Relaxed point defects in Mg2CdZnS4 (I-42m)

Each is one defect in a periodic cell, named by the atoms that it adds and removes. Nearby atoms may have rearranged, and its site needn't be the most stable one. Unless it was free, the lattice is the bulk crystal's, which may come from another functional.

Zn in place of one S atom (Cd6Mg12S23Zn7, charge -1, atomic moments summing to 0.4 μB), loosely relaxed in r2SCAN:
48
Lattice="2.8347 -8.504 -5.5909 2.8347 8.504 -5.5909 8.504 -2.8347 5.5909" pbc="T T T"
Mg 5.696 -2.762 -8.418
Zn 6.237 0.939 -7.27
S 9.884 -1.277 -7.174
S 4.365 4.274 -7.06
S 7.029 -4.228 -6.99
S 4.553 -1.143 -6.996
Zn 5.678 -5.611 -5.676
Cd 2.931 -2.698 -5.738
Cd 8.074 2.132 -5.662
Cd 8.538 -2.736 -5.576
Cd 2.937 2.765 -5.585
Zn 5.683 5.571 -5.596
Zn 6.049 0.35 -4.943
S 12.496 -1.338 -4.455
S 7.074 -6.92 -4.33
S 4.337 -4.279 -4.293
S 7.025 4.239 -4.255
S 4.358 6.996 -4.295
S 10.041 -4.292 -4.179
S 10.036 1.245 -4.151
S 7.063 -1.475 -3.92
S 4.237 1.375 -3.897
Mg 2.689 -5.641 -3.173
Mg 5.608 -8.302 -2.987
Mg 8.471 -5.601 -2.799
Mg 11.437 -2.785 -2.8
Mg 11.323 2.791 -2.82
Mg 5.647 -2.999 -2.657
Mg 2.746 -0.066 -2.705
Mg 8.623 -0.071 -2.686
Mg 5.704 2.908 -2.722
S 9.853 -7.11 -1.466
S 9.81 4.159 -1.464
S 4.153 -1.548 -1.386
S 1.45 1.532 -1.401
S 7.23 1.497 -1.402
S 7.036 -4.396 -1.255
S 9.887 -1.618 -1.301
Zn 8.373 -8.445 -0.19
Cd 5.699 -0.028 -0.063
Zn 8.419 -2.982 -0.006
Zn 8.525 2.853 0.012
Cd 11.303 5.65 -0.037
S 9.849 -4.226 1.398
S 7.174 -1.521 1.382
S 9.893 1.513 1.373
Mg 5.612 -2.856 2.715
Mg 8.502 0.027 2.742

Zn in place of one S atom (Cd6Mg12S23Zn7, charge -3, atomic moments summing to 0.5 μB), relaxed in r2SCAN:
48
Lattice="2.8347 -8.504 -5.5909 2.8347 8.504 -5.5909 8.504 -2.8347 5.5909" pbc="T T T"
Mg 5.618 -2.78 -8.397
Mg 5.704 2.79 -8.368
Zn 6.917 0.716 -7.382
S 10.258 -1.472 -7.121
S 4.302 4.24 -7.056
S 4.198 -1.297 -6.986
S 7.017 -4.152 -6.937
Cd 7.758 -1.611 -6.332
Cd 8.115 2.515 -5.99
Zn 11.247 0.018 -5.652
Zn 5.763 5.408 -5.679
Zn 5.745 -5.58 -5.624
Cd 2.81 2.852 -5.535
Zn 5.588 0.105 -5.441
Cd 3.521 -7.931 -4.447
S 7.131 -7.01 -4.316
S 9.94 -4.25 -4.283
S 9.909 1.365 -4.29
S 4.451 6.656 -4.335
S 4.337 -4.307 -4.204
S 12.498 -1.204 -4.176
S 7.112 4.21 -4.207
S 4.226 1.396 -3.995
S 6.87 -1.265 -3.918
Mg 6.009 -8.843 -3.134
Mg 8.572 -5.611 -2.882
Mg 11.245 -2.822 -2.882
Mg 8.527 0.055 -2.79
Mg 11.255 2.775 -2.802
Mg 8.691 5.431 -2.78
Mg 5.707 -2.95 -2.712
Mg 5.661 2.957 -2.708
Mg 2.761 -0.036 -2.638
S 9.81 -7.164 -1.435
S 7.206 -4.271 -1.357
S 4.186 -1.578 -1.373
S 9.824 -1.477 -1.371
S 7.21 1.565 -1.392
S 10.006 4.124 -1.285
S 1.474 1.489 -1.229
Cd 5.801 -0.051 -0.09
Cd 11.289 -5.678 -0.017
Zn 8.522 -2.896 -0.028
Zn 8.515 2.968 0.04
S 7.226 -1.559 1.398
S 9.831 -4.191 1.464
S 9.771 1.475 1.464
Mg 8.5 -0.067 2.885
